Relaxed crystal structures

MgSnN2 (R-3m), relaxed in HSE06:
{"group": "R-3m", "cell": {"a": 3.156, "c": 15.44}, "sites": [["Mg", "3a", 0, 0, 0], ["Sn", "3b", 0, 0, 0.5], ["N", "6c", 0, 0, 0.2463]]}

InBN2 (R-3m), relaxed in HSE06:
{"group": "R-3m", "cell": {"a": 3.417, "c": 14.703}, "sites": [["In", "3a", 0, 0, 0], ["B", "3b", 0, 0, 0.5], ["N", "6c", 0, 0, 0.4094]]}

GaBN2 (R-3m), relaxed in HSE06:
{"group": "R-3m", "cell": {"a": 3.129, "c": 14.238}, "sites": [["Ga", "3a", 0, 0, 0], ["B", "3b", 0, 0, 0.5], ["N", "6c", 0, 0, 0.4067]]}

AlBN2 (R-3m), relaxed in HSE06:
{"group": "R-3m", "cell": {"a": 3.028, "c": 14.068}, "sites": [["Al", "3a", 0, 0, 0], ["B", "3b", 0, 0, 0.5], ["N", "6c", 0, 0, 0.4058]]}

LuBN2 (R-3m), relaxed in PBE:
{"group": "R-3m", "cell": {"a": 3.536, "c": 14.951}, "sites": [["Lu", "3a", 0, 0, 0], ["B", "3b", 0, 0, 0.5], ["N", "6c", 0, 0, 0.4103]]}
